Relaxed structures from a DFT study of the reaction MoCl3* → MoCl2* + Cl* (further dissociation; following MoCl5 → MoCl4* + Cl* and then MoCl4* → MoCl3* + Cl*; the grafted Mo is bonded to four Ru of the surface) on bare Ru(0001)

They can include metastable forms and reference structures, such as a clean host or a free molecule. Learned potentials proposed many of the starting structures, and made any amorphous part.

A slab (Cl5MoRu64), relaxed in r2SCAN+rVV10 with the first 32 atoms held:
70
Lattice="10.788 0 0 -5.394 9.3427 0 0 0 22.5" pbc="T T F"
Ru 0 1.557 6
Ru 2.697 1.557 6
Ru 5.394 1.557 6
Ru 8.091 1.557 6
Ru -1.348 3.893 6
Ru 1.349 3.893 6
Ru 4.046 3.893 6
Ru 6.743 3.893 6
Ru -2.697 6.229 6
Ru 0 6.229 6
Ru 2.697 6.229 6
Ru 5.394 6.229 6
Ru -4.045 8.564 6
Ru -1.348 8.564 6
Ru 1.349 8.564 6
Ru 4.046 8.564 6
Ru 1.349 0.779 8.126
Ru 4.045 0.779 8.126
Ru 6.743 0.779 8.126
Ru 9.44 0.779 8.126
Ru 0 3.114 8.126
Ru 2.697 3.114 8.126
Ru 5.394 3.114 8.126
Ru 8.091 3.114 8.126
Ru -1.348 5.45 8.126
Ru 1.349 5.45 8.126
Ru 4.046 5.45 8.126
Ru 6.743 5.45 8.126
Ru -2.697 7.786 8.126
Ru 0 7.786 8.126
Ru 2.697 7.786 8.126
Ru 5.394 7.786 8.126
Ru 5.396 1.557 10.248
Ru 8.086 1.559 10.246
Ru -1.343 3.905 10.228
Ru -0.012 6.228 10.247
Ru 2.699 6.213 10.248
Ru 5.391 6.237 10.232
Ru 1.345 8.56 10.21
Ru -0.02 1.56 10.265
Ru 2.699 1.557 10.254
Ru 1.349 3.891 10.252
Ru 4.037 3.901 10.264
Ru 6.749 3.881 10.269
Ru -2.688 6.222 10.26
Ru -4.05 8.566 10.256
Ru -1.351 8.571 10.26
Ru 4.045 8.583 10.276
Ru 4.042 0.745 12.297
Ru 1.358 0.795 12.302
Ru 0.01 3.127 12.306
Ru 2.679 3.102 12.289
Ru -1.385 5.436 12.301
Ru 1.327 5.478 12.29
Ru 4.074 5.464 12.292
Ru 6.741 5.473 12.326
Ru -2.677 7.793 12.28
Ru -0.004 7.792 12.322
Ru 2.661 7.769 12.27
Ru 5.396 7.776 12.296
Ru 6.65 0.722 12.37
Ru 9.469 0.753 12.382
Ru 5.357 3.112 12.359
Ru 8.111 3.235 12.395
Mo 7.439 1.876 14.146
Cl 1.403 2.374 14.238
Cl 5.358 6.296 14.249
Cl 1.354 6.948 14.249
Cl 9.314 0.662 14.873
Cl 5.456 2.918 14.894

A slab (Cl5MoRu64), relaxed in r2SCAN+rVV10 with the first 32 atoms held:
70
Lattice="10.788 0 0 -5.394 9.3427 0 0 0 22.5" pbc="T T F"
Ru 0 1.557 6
Ru 2.697 1.557 6
Ru 5.394 1.557 6
Ru 8.091 1.557 6
Ru -1.348 3.893 6
Ru 1.349 3.893 6
Ru 4.046 3.893 6
Ru 6.743 3.893 6
Ru -2.697 6.229 6
Ru 0 6.229 6
Ru 2.697 6.229 6
Ru 5.394 6.229 6
Ru -4.045 8.564 6
Ru -1.348 8.564 6
Ru 1.349 8.564 6
Ru 4.046 8.564 6
Ru 1.349 0.779 8.126
Ru 4.045 0.779 8.126
Ru 6.743 0.779 8.126
Ru 9.44 0.779 8.126
Ru 0 3.114 8.126
Ru 2.697 3.114 8.126
Ru 5.394 3.114 8.126
Ru 8.091 3.114 8.126
Ru -1.348 5.45 8.126
Ru 1.349 5.45 8.126
Ru 4.046 5.45 8.126
Ru 6.743 5.45 8.126
Ru -2.697 7.786 8.126
Ru 0 7.786 8.126
Ru 2.697 7.786 8.126
Ru 5.394 7.786 8.126
Ru 0 1.556 10.231
Ru 4.04 3.901 10.208
Ru 6.738 3.892 10.248
Ru 1.347 8.549 10.211
Ru 2.709 1.544 10.274
Ru 5.392 1.555 10.258
Ru 8.077 1.557 10.261
Ru -1.345 3.906 10.261
Ru 1.331 3.893 10.254
Ru -2.697 6.232 10.259
Ru -0.018 6.228 10.26
Ru 2.703 6.24 10.25
Ru 5.393 6.225 10.262
Ru -4.04 8.561 10.253
Ru -1.35 8.573 10.271
Ru 4.038 8.564 10.257
Ru 1.334 0.774 12.296
Ru 9.455 0.779 12.314
Ru -0.016 3.092 12.297
Ru 2.701 3.146 12.268
Ru 1.348 5.428 12.284
Ru 4.051 5.436 12.33
Ru -1.378 5.47 12.29
Ru 6.741 5.485 12.304
Ru -2.708 7.767 12.291
Ru 0.011 7.762 12.316
Ru 2.667 7.813 12.328
Ru 5.408 7.764 12.283
Ru 3.988 0.743 12.383
Ru 6.827 0.728 12.369
Ru 5.382 3.24 12.365
Ru 8.104 3.168 12.365
Mo 5.975 1.956 14.129
Cl 0.064 1.54 14.242
Cl 2.71 4.589 14.251
Cl 1.317 7.73 14.381
Cl 4.009 0.872 14.858
Cl 7.874 3.107 14.913

A slab (Cl5MoRu64), relaxed in r2SCAN+rVV10 with the first 32 atoms held:
70
Lattice="10.788 0 0 -5.394 9.3427 0 0 0 22.5" pbc="T T F"
Ru 0 1.557 6
Ru 2.697 1.557 6
Ru 5.394 1.557 6
Ru 8.091 1.557 6
Ru -1.348 3.893 6
Ru 1.348 3.893 6
Ru 4.045 3.893 6
Ru 6.743 3.893 6
Ru -2.697 6.228 6
Ru 0 6.228 6
Ru 2.697 6.228 6
Ru 5.394 6.228 6
Ru -4.045 8.564 6
Ru -1.348 8.564 6
Ru 1.348 8.564 6
Ru 4.045 8.564 6
Ru 1.348 0.779 8.126
Ru 4.045 0.779 8.126
Ru 6.743 0.779 8.126
Ru 9.44 0.779 8.126
Ru 0 3.114 8.126
Ru 2.697 3.114 8.126
Ru 5.394 3.114 8.126
Ru 8.091 3.114 8.126
Ru -1.348 5.45 8.126
Ru 1.348 5.45 8.126
Ru 4.045 5.45 8.126
Ru 6.743 5.45 8.126
Ru -2.697 7.786 8.126
Ru 0 7.786 8.126
Ru 2.697 7.786 8.126
Ru 5.394 7.786 8.126
Ru 5.392 1.564 10.249
Ru -1.338 3.895 10.228
Ru 1.339 3.888 10.248
Ru 4.037 3.895 10.209
Ru 6.738 3.894 10.244
Ru 2.683 6.242 10.248
Ru 4.049 8.562 10.233
Ru -0.004 1.572 10.26
Ru 2.701 1.555 10.26
Ru 8.083 1.573 10.27
Ru -2.705 6.214 10.265
Ru -0.005 6.236 10.252
Ru 5.409 6.224 10.276
Ru -4.049 8.564 10.257
Ru -1.35 8.571 10.253
Ru 1.348 8.557 10.265
Ru 1.363 0.797 12.281
Ru 4.012 0.798 12.297
Ru 9.454 0.774 12.327
Ru -0.033 3.095 12.3
Ru 2.696 3.112 12.323
Ru 1.36 5.424 12.29
Ru 4.011 5.433 12.271
Ru -1.335 5.456 12.306
Ru -2.68 7.791 12.301
Ru -0.023 7.783 12.291
Ru 2.721 7.805 12.292
Ru 5.383 7.799 12.298
Ru 6.717 0.752 12.358
Ru 5.297 3.069 12.369
Ru 8.2 3.077 12.396
Ru 6.733 5.496 12.382
Mo 6.69 3.175 14.147
Cl 2.649 4.706 14.249
Cl -1.286 7.028 14.238
Cl 4.082 8.509 14.248
Cl 6.603 0.936 14.893
Cl 6.567 5.407 14.871
